Relaxed crystal structures

Ba2Mg2Sb3 (C2/m), relaxed in r2SCAN+rVV10:
{"group": "C2/m", "cell": {"a": 18.189, "b": 4.818, "c": 13.47, "beta": 126.15}, "sites": [["Ba", "4i", 0.1086, 0, 0.455], ["Ba", "4i", 0.2328, 0, 0.8348], ["Mg", "4i", 0.0853, 0, 0.1524], ["Mg", "4i", 0.4638, 0, 0.1849], ["Sb", "4i", 0.1108, 0, 0.9596], ["Sb", "4i", 0.3467, 0, 0.6992], ["Sb", "4i", 0.4251, 0, 0.3725]]}

YAsTe (Pnma), relaxed in r2SCAN+rVV10:
{"group": "Pnma", "cell": {"a": 7.527, "b": 4.048, "c": 9.91}, "sites": [["Y", "4c", 0.2309, 0.25, 0.1586], ["As", "4c", 0.0959, 0.25, 0.4607], ["Te", "4c", 0.0855, 0.25, 0.8516]]}

Pr4AgTe3 (Cmmm), relaxed in r2SCAN+rVV10:
{"group": "Cmmm", "cell": {"a": 9.114, "b": 12.711, "c": 4.402}, "sites": [["Ag", "2a", 0, 0, 0], ["Pr", "4h", 0.2392, 0, 0.5], ["Pr", "4i", 0, 0.2468, 0], ["Te", "2b", 0.5, 0, 0], ["Te", "4f", 0.25, 0.25, 0.5]]}

AgGaTe2 (I-42d), relaxed in r2SCAN+rVV10:
{"group": "I-42d", "cell": {"a": 6.335, "c": 12.046}, "sites": [["Ag", "4a", 0, 0, 0], ["Ga", "4b", 0, 0, 0.5], ["Te", "8d", 0.2683, 0.25, 0.125]]}

GeSiTe3 (P-31m), relaxed in r2SCAN+rVV10:
{"group": "P-31m", "cell": {"a": 6.886, "c": 7.091}, "sites": [["Ge", "2c", "1/3", "2/3", 0], ["Si", "2e", 0, 0, 0.1629], ["Te", "6k", 0.349, 0, 0.2657]]}

GeSiTe3 (P21/c), relaxed in r2SCAN+rVV10:
{"group": "P2_1/c", "cell": {"a": 10.614, "b": 7.816, "c": 7.551, "beta": 98.34}, "sites": [["Ge", "4e", 0.8406, 0.1072, 0.8295], ["Si", "4e", 0.2427, 0.359, 0.1745], ["Te", "4e", 0.3546, 0.3732, 0.8897], ["Te", "4e", 0.3178, 0.6246, 0.3395], ["Te", "4e", 1.0164, 0.2565, 0.1176]]}

GeSiTe3 (P21/c), relaxed in r2SCAN+rVV10:
{"group": "P2_1/c", "cell": {"a": 8.83, "b": 11.283, "c": 6.673, "beta": 104.26}, "sites": [["Ge", "4e", 0.0159, 0.4178, 0.2315], ["Si", "4e", 0.2557, 0.3454, 0.776], ["Te", "4e", 0.3846, 0.3363, 0.4752], ["Te", "4e", 0.2958, 0.543, 0.9461], ["Te", "4e", -0.04, 0.3393, 0.6102]]}
